Relaxed surfaces of Bi3IrO7 (Cmcm)

Miller indices refer to the conventional cell with roughly a = 7.8 Å, b = 10.8 Å, c = 7.6 Å. A slab's termination, or an adsorbate's site, needn't be the most stable one. Unless it was free, the lattice is the bulk crystal's, which may come from another functional.

A (011) slab (18 Bi, 6 Ir and 42 O atoms, net moment 1.7 μB), relaxed in RPBE with the first 22 atoms held:
66
Lattice="7.8481 0 0 0 13.2993 0 0 0 23.1155" pbc="T T F"
O 3.924 11.698 10.353
O 2.433 0.959 10.62
O 5.415 0.959 10.62
O 0 10.995 10.845
O 3.924 4.325 10.859
O 1.491 7.86 10.979
O 6.357 7.86 10.979
Bi 2.072 10.089 11.478
Bi 5.776 10.089 11.478
Bi 0 0 11.558
Ir 3.924 0 11.558
Bi 2.072 3.21 11.638
Bi 5.776 3.21 11.638
Ir 0 6.65 11.558
Bi 3.924 6.65 11.558
O 1.491 5.439 12.136
O 6.357 5.439 12.136
O 0 2.305 12.271
O 3.924 8.975 12.257
O 2.433 12.34 12.496
O 5.415 12.34 12.496
O 3.924 1.601 12.763
O 0 2.848 7.351
O 1.487 5.336 7.584
O 6.361 5.336 7.584
O 2.535 12.396 7.713
O 5.313 12.396 7.713
O 3.924 2.277 8.109
O 0 8.828 8.056
Bi 1.863 1.307 8.406
Bi 5.985 1.307 8.406
Ir 0 4.413 8.402
Bi 3.924 4.419 8.524
Bi 0 10.952 8.53
Ir 3.924 11.392 8.477
Bi 1.782 7.562 8.621
Bi 6.066 7.562 8.621
O 2.38 10.075 8.973
O 5.468 10.075 8.973
O 0 0.224 9.205
O 3.924 6.838 9.255
O 1.497 3.461 9.432
O 6.351 3.461 9.432
O 0 6.204 9.575
O 0 7.095 13.541
O 1.497 9.838 13.683
O 6.351 9.838 13.683
O 3.924 6.461 13.861
O 0 13.075 13.911
O 2.38 3.224 14.143
O 5.468 3.224 14.143
Bi 1.782 5.737 14.494
Bi 6.066 5.737 14.494
Ir 3.924 1.908 14.638
Bi 0 2.348 14.586
Bi 3.924 8.881 14.592
Ir 0 8.886 14.713
Bi 1.863 11.992 14.71
Bi 5.985 11.992 14.71
O 3.924 11.022 15.006
O 0 4.472 15.06
O 2.535 0.904 15.403
O 5.313 0.904 15.403
O 1.487 7.963 15.531
O 6.361 7.963 15.531
O 0 10.451 15.765

A (011) slab (18 Bi, 6 Ir and 42 O atoms, net moment 1.7 μB), relaxed in RPBE with the first 41 atoms held:
66
Lattice="7.8481 0 0 0 13.2993 0 0 0 23.1155" pbc="T T F"
O 0 2.848 6.101
O 1.487 5.336 6.334
O 6.361 5.336 6.334
O 2.535 12.396 6.463
O 5.313 12.396 6.463
O 0 8.828 6.806
O 3.924 2.277 6.859
Bi 1.863 1.307 7.156
Bi 5.985 1.307 7.156
Ir 0 4.413 7.152
Ir 3.924 11.392 7.227
Bi 3.924 4.419 7.274
Bi 0 10.952 7.28
Bi 1.782 7.562 7.371
Bi 6.066 7.562 7.371
O 2.38 10.075 7.723
O 5.468 10.075 7.723
O 0 0.224 7.955
O 3.924 6.838 8.005
O 1.497 3.461 8.182
O 6.351 3.461 8.182
O 0 6.204 8.325
O 3.924 11.698 9.103
O 2.433 0.959 9.37
O 5.415 0.959 9.37
O 3.924 4.325 9.609
O 0 10.995 9.595
O 1.491 7.86 9.729
O 6.357 7.86 9.729
Bi 2.072 10.089 10.228
Bi 5.776 10.089 10.228
Bi 0 0 10.308
Ir 3.924 0 10.308
Ir 0 6.65 10.308
Bi 3.924 6.65 10.308
Bi 2.072 3.21 10.388
Bi 5.776 3.21 10.388
O 1.491 5.439 10.886
O 6.357 5.439 10.886
O 0 2.305 11.021
O 3.924 8.975 11.007
O 2.385 12.348 11.274
O 5.463 12.348 11.274
O 3.924 1.619 11.406
O 0 7.089 12.291
O 1.496 9.816 12.44
O 6.352 9.816 12.44
O 3.924 6.482 12.612
O 0 13.1 12.683
O 2.393 3.206 12.849
O 5.455 3.206 12.849
Bi 1.777 5.747 13.249
Bi 6.071 5.747 13.249
Ir 3.924 1.897 13.314
Bi 0 2.327 13.326
Bi 3.924 8.884 13.335
Ir 0 8.875 13.47
Bi 1.866 12.002 13.464
Bi 5.983 12.002 13.464
O 3.924 11.038 13.729
O 0 4.466 13.795
O 2.537 0.892 14.095
O 5.311 0.892 14.095
O 1.485 7.936 14.285
O 6.363 7.936 14.285
O 0 10.414 14.536

A (011) slab with H added as an adsorbate (18 Bi, 1 H, 6 Ir and 42 O atoms, net moment 1.2 μB), relaxed in RPBE with the first 41 atoms held:
67
Lattice="7.8481 0 0 0 13.2993 0 0 0 23.1155" pbc="T T F"
O 0 2.848 6.101
O 1.487 5.336 6.334
O 6.361 5.336 6.334
O 2.535 12.396 6.463
O 5.313 12.396 6.463
O 0 8.828 6.806
O 3.924 2.277 6.859
Bi 1.863 1.307 7.156
Bi 5.985 1.307 7.156
Ir 0 4.413 7.152
Ir 3.924 11.392 7.227
Bi 3.924 4.419 7.274
Bi 0 10.952 7.28
Bi 1.782 7.562 7.371
Bi 6.066 7.562 7.371
O 2.38 10.075 7.723
O 5.468 10.075 7.723
O 0 0.224 7.955
O 3.924 6.838 8.005
O 1.497 3.461 8.182
O 6.351 3.461 8.182
O 0 6.204 8.325
O 3.924 11.698 9.103
O 2.433 0.959 9.37
O 5.415 0.959 9.37
O 3.924 4.325 9.609
O 0 10.995 9.595
O 1.491 7.86 9.729
O 6.357 7.86 9.729
Bi 2.072 10.089 10.228
Bi 5.776 10.089 10.228
Bi 0 0 10.308
Ir 3.924 0 10.308
Ir 0 6.65 10.308
Bi 3.924 6.65 10.308
Bi 2.072 3.21 10.388
Bi 5.776 3.21 10.388
O 1.491 5.439 10.886
O 6.357 5.439 10.886
O 0 2.305 11.021
O 3.924 8.975 11.007
O 5.455 12.337 11.278
O 2.375 12.377 11.292
O 3.934 1.627 11.404
O 7.837 7.094 12.275
O 6.606 9.937 12.392
O 1.586 9.745 12.483
O 3.942 6.52 12.646
O 7.81 13.155 12.702
O 5.537 3.218 12.821
O 2.652 3.396 12.776
Bi 1.842 5.517 13.233
Ir 3.985 1.981 13.315
Bi 6.103 5.808 13.251
Bi 7.471 2.212 13.378
Ir 0.037 8.747 13.435
Bi 3.505 8.853 13.364
Bi 5.961 11.908 13.44
Bi 1.947 12.196 13.479
O 3.895 11.059 13.732
O 7.844 4.424 13.795
O 2.585 0.964 14.09
O 5.392 0.976 14.104
O 1.557 7.873 14.293
O 6.443 7.892 14.324
O 0.047 10.339 14.706
H 7.822 9.994 15.613

A (011) slab (18 Bi, 6 Ir and 42 O atoms, net moment 1.5 μB), relaxed in RPBE with the first 41 atoms held:
66
Lattice="7.8481 0 0 0 13.2993 0 0 0 23.1155" pbc="T T F"
O 0 2.848 6.101
O 1.487 5.336 6.334
O 6.361 5.336 6.334
O 2.535 12.396 6.463
O 5.313 12.396 6.463
O 0 8.828 6.806
O 3.924 2.277 6.859
Bi 1.863 1.307 7.156
Bi 5.985 1.307 7.156
Ir 0 4.413 7.152
Ir 3.924 11.392 7.227
Bi 3.924 4.419 7.274
Bi 0 10.952 7.28
Bi 1.782 7.562 7.371
Bi 6.066 7.562 7.371
O 2.38 10.075 7.723
O 5.468 10.075 7.723
O 0 0.224 7.955
O 3.924 6.838 8.005
O 1.497 3.461 8.182
O 6.351 3.461 8.182
O 0 6.204 8.325
O 3.924 11.698 9.103
O 2.433 0.959 9.37
O 5.415 0.959 9.37
O 3.924 4.325 9.609
O 0 10.995 9.595
O 1.491 7.86 9.729
O 6.357 7.86 9.729
Bi 2.072 10.089 10.228
Bi 5.776 10.089 10.228
Bi 0 0 10.308
Ir 3.924 0 10.308
Ir 0 6.65 10.308
Bi 3.924 6.65 10.308
Bi 2.072 3.21 10.388
Bi 5.776 3.21 10.388
O 1.491 5.439 10.886
O 6.357 5.439 10.886
O 0 2.305 11.021
O 3.924 8.975 11.007
O 5.451 12.333 11.276
O 2.379 12.369 11.285
O 3.92 1.622 11.408
O 7.841 7.125 12.288
O 6.545 9.895 12.388
O 1.594 9.786 12.464
O 3.967 6.507 12.632
O 7.808 13.124 12.695
O 5.523 3.187 12.844
O 2.655 3.412 12.762
Bi 1.876 5.489 13.22
Bi 6.156 5.858 13.246
Ir 3.967 1.94 13.324
Bi 7.462 2.217 13.372
Bi 3.532 8.858 13.382
Ir 0.06 8.888 13.501
Bi 5.994 11.884 13.457
Bi 1.906 12.124 13.487
O 0.006 4.399 13.718
O 3.887 11.037 13.766
O 5.366 0.917 14.092
O 2.56 0.982 14.105
O 1.572 7.994 14.328
O 6.528 7.96 14.382
O 0.077 10.453 14.545

A (011) slab with OH added as an adsorbate (18 Bi, 1 H, 6 Ir and 43 O atoms, net moment 0.8 μB), relaxed in RPBE with the first 41 atoms held:
68
Lattice="7.8481 0 0 0 13.2993 0 0 0 23.1155" pbc="T T F"
O 0 2.848 6.101
O 1.487 5.336 6.334
O 6.361 5.336 6.334
O 2.535 12.396 6.463
O 5.313 12.396 6.463
O 0 8.828 6.806
O 3.924 2.277 6.859
Bi 1.863 1.307 7.156
Bi 5.985 1.307 7.156
Ir 0 4.413 7.152
Ir 3.924 11.392 7.227
Bi 3.924 4.419 7.274
Bi 0 10.952 7.28
Bi 1.782 7.562 7.371
Bi 6.066 7.562 7.371
O 2.38 10.075 7.723
O 5.468 10.075 7.723
O 0 0.224 7.955
O 3.924 6.838 8.005
O 1.497 3.461 8.182
O 6.351 3.461 8.182
O 0 6.204 8.325
O 3.924 11.698 9.103
O 2.433 0.959 9.37
O 5.415 0.959 9.37
O 3.924 4.325 9.609
O 0 10.995 9.595
O 1.491 7.86 9.729
O 6.357 7.86 9.729
Bi 2.072 10.089 10.228
Bi 5.776 10.089 10.228
Bi 0 0 10.308
Ir 3.924 0 10.308
Ir 0 6.65 10.308
Bi 3.924 6.65 10.308
Bi 2.072 3.21 10.388
Bi 5.776 3.21 10.388
O 1.491 5.439 10.886
O 6.357 5.439 10.886
O 0 2.305 11.021
O 3.924 8.975 11.007
O 2.369 12.322 11.246
O 5.474 12.364 11.264
O 3.917 1.568 11.479
O 0.008 7.123 12.284
O 6.241 9.717 12.448
O 1.268 9.914 12.37
O 3.939 6.591 12.63
O 5.168 3.521 12.722
O 7.847 13.195 12.689
O 2.328 3.385 12.804
Bi 1.711 5.779 13.248
Bi 6.023 5.581 13.251
Bi 0.424 2.165 13.388
Ir 3.871 2.198 13.363
Bi 4.33 8.868 13.363
Bi 1.854 11.926 13.428
Ir 7.797 8.874 13.521
Bi 5.859 12.259 13.48
O 3.92 11.097 13.682
O 2.378 0.999 13.813
O 0.004 4.458 13.76
O 5.255 1.018 14.03
O 6.305 7.956 14.347
O 1.326 7.973 14.393
O 7.772 10.403 14.569
O 3.819 3.056 15.142
H 4.253 2.441 15.761

A (011) slab with O added as an adsorbate (18 Bi, 6 Ir and 43 O atoms, net moment 1.4 μB), relaxed in RPBE with the first 41 atoms held:
67
Lattice="7.8481 0 0 0 13.2993 0 0 0 23.1155" pbc="T T F"
O 0 2.848 6.101
O 1.487 5.336 6.334
O 6.361 5.336 6.334
O 2.535 12.396 6.463
O 5.313 12.396 6.463
O 0 8.828 6.806
O 3.924 2.277 6.859
Bi 1.863 1.307 7.156
Bi 5.985 1.307 7.156
Ir 0 4.413 7.152
Ir 3.924 11.392 7.227
Bi 3.924 4.419 7.274
Bi 0 10.952 7.28
Bi 1.782 7.562 7.371
Bi 6.066 7.562 7.371
O 2.38 10.075 7.723
O 5.468 10.075 7.723
O 0 0.224 7.955
O 3.924 6.838 8.005
O 1.497 3.461 8.182
O 6.351 3.461 8.182
O 0 6.204 8.325
O 3.924 11.698 9.103
O 2.433 0.959 9.37
O 5.415 0.959 9.37
O 3.924 4.325 9.609
O 0 10.995 9.595
O 1.491 7.86 9.729
O 6.357 7.86 9.729
Bi 2.072 10.089 10.228
Bi 5.776 10.089 10.228
Bi 0 0 10.308
Ir 3.924 0 10.308
Ir 0 6.65 10.308
Bi 3.924 6.65 10.308
Bi 2.072 3.21 10.388
Bi 5.776 3.21 10.388
O 1.491 5.439 10.886
O 6.357 5.439 10.886
O 0 2.305 11.021
O 3.924 8.975 11.007
O 2.381 12.334 11.245
O 5.467 12.334 11.245
O 3.924 1.604 11.466
O 0 7.122 12.275
O 1.509 9.791 12.421
O 6.339 9.791 12.421
O 3.924 6.54 12.622
O 0 13.107 12.644
O 2.46 3.465 12.779
O 5.388 3.465 12.779
Bi 1.776 5.668 13.221
Bi 6.072 5.668 13.221
Bi 0 2.158 13.34
Bi 3.924 8.911 13.303
Ir 3.924 2.238 13.395
Ir 0 8.873 13.499
Bi 1.914 12.108 13.452
Bi 5.934 12.108 13.452
O 2.378 1.017 13.702
O 5.47 1.017 13.702
O 0 4.43 13.72
O 3.924 11.1 13.652
O 1.446 7.99 14.334
O 6.402 7.99 14.334
O 0 10.404 14.526
O 3.923 2.847 15.059

A (011) slab with Cl added as an adsorbate (18 Bi, 1 Cl, 6 Ir and 42 O atoms, net moment 0.5 μB), relaxed in RPBE with the first 41 atoms held:
67
Lattice="7.8481 0 0 0 13.2993 0 0 0 23.1155" pbc="T T F"
O 0 2.848 6.101
O 1.487 5.336 6.334
O 6.361 5.336 6.334
O 2.535 12.396 6.463
O 5.313 12.396 6.463
O 0 8.828 6.806
O 3.924 2.277 6.859
Bi 1.863 1.307 7.156
Bi 5.985 1.307 7.156
Ir 0 4.413 7.152
Ir 3.924 11.392 7.227
Bi 3.924 4.419 7.274
Bi 0 10.952 7.28
Bi 1.782 7.562 7.371
Bi 6.066 7.562 7.371
O 2.38 10.075 7.723
O 5.468 10.075 7.723
O 0 0.224 7.955
O 3.924 6.838 8.005
O 1.497 3.461 8.182
O 6.351 3.461 8.182
O 0 6.204 8.325
O 3.924 11.698 9.103
O 2.433 0.959 9.37
O 5.415 0.959 9.37
O 3.924 4.325 9.609
O 0 10.995 9.595
O 1.491 7.86 9.729
O 6.357 7.86 9.729
Bi 2.072 10.089 10.228
Bi 5.776 10.089 10.228
Bi 0 0 10.308
Ir 3.924 0 10.308
Ir 0 6.65 10.308
Bi 3.924 6.65 10.308
Bi 2.072 3.21 10.388
Bi 5.776 3.21 10.388
O 1.491 5.439 10.886
O 6.357 5.439 10.886
O 0 2.305 11.021
O 3.924 8.975 11.007
O 2.376 12.337 11.247
O 5.472 12.337 11.247
O 3.924 1.612 11.443
O 0 7.129 12.274
O 1.512 9.821 12.426
O 6.336 9.821 12.426
O 3.924 6.523 12.62
O 2.476 3.473 12.742
O 5.372 3.473 12.742
O 0 13.126 12.659
Bi 1.789 5.658 13.236
Bi 6.059 5.658 13.236
Ir 3.924 2.219 13.328
Bi 3.924 8.912 13.309
Bi 0 2.175 13.35
Bi 1.908 12.091 13.448
Bi 5.94 12.091 13.448
Ir 0 8.884 13.5
O 0 4.41 13.703
O 3.924 11.084 13.679
O 2.422 1.054 13.797
O 5.426 1.054 13.797
O 1.449 8.009 14.333
O 6.399 8.009 14.333
O 0 10.439 14.51
Cl 3.924 3.266 15.44

A (011) slab (18 Bi, 6 Ir and 42 O atoms, net moment 0.8 μB), relaxed in RPBE with the first 41 atoms held:
66
Lattice="7.8481 0 0 0 13.2993 0 0 0 23.1155" pbc="T T F"
O 0 2.848 6.101
O 1.487 5.336 6.334
O 6.361 5.336 6.334
O 2.535 12.396 6.463
O 5.313 12.396 6.463
O 0 8.828 6.806
O 3.924 2.277 6.859
Bi 1.863 1.307 7.156
Bi 5.985 1.307 7.156
Ir 0 4.413 7.152
Ir 3.924 11.392 7.227
Bi 3.924 4.419 7.274
Bi 0 10.952 7.28
Bi 1.782 7.562 7.371
Bi 6.066 7.562 7.371
O 2.38 10.075 7.723
O 5.468 10.075 7.723
O 0 0.224 7.955
O 3.924 6.838 8.005
O 1.497 3.461 8.182
O 6.351 3.461 8.182
O 0 6.204 8.325
O 3.924 11.698 9.103
O 2.433 0.959 9.37
O 5.415 0.959 9.37
O 3.924 4.325 9.609
O 0 10.995 9.595
O 1.491 7.86 9.729
O 6.357 7.86 9.729
Bi 2.072 10.089 10.228
Bi 5.776 10.089 10.228
Bi 0 0 10.308
Ir 3.924 0 10.308
Ir 0 6.65 10.308
Bi 3.924 6.65 10.308
Bi 2.072 3.21 10.388
Bi 5.776 3.21 10.388
O 1.491 5.439 10.886
O 6.357 5.439 10.886
O 0 2.305 11.021
O 3.924 8.975 11.007
O 2.385 12.348 11.274
O 5.463 12.348 11.274
O 3.924 1.621 11.406
O 0 7.09 12.291
O 1.495 9.819 12.44
O 6.353 9.819 12.44
O 3.924 6.479 12.612
O 0 13.101 12.682
O 2.394 3.217 12.849
O 5.454 3.217 12.849
Bi 1.778 5.739 13.245
Bi 6.07 5.739 13.245
Ir 3.924 1.907 13.314
Bi 0 2.322 13.326
Bi 3.924 8.887 13.333
Ir 0 8.875 13.474
Bi 1.865 12.005 13.465
Bi 5.983 12.005 13.465
O 3.924 11.038 13.73
O 0 4.465 13.794
O 2.534 0.9 14.09
O 5.314 0.9 14.09
O 1.482 7.941 14.288
O 6.366 7.941 14.288
O 0 10.417 14.538
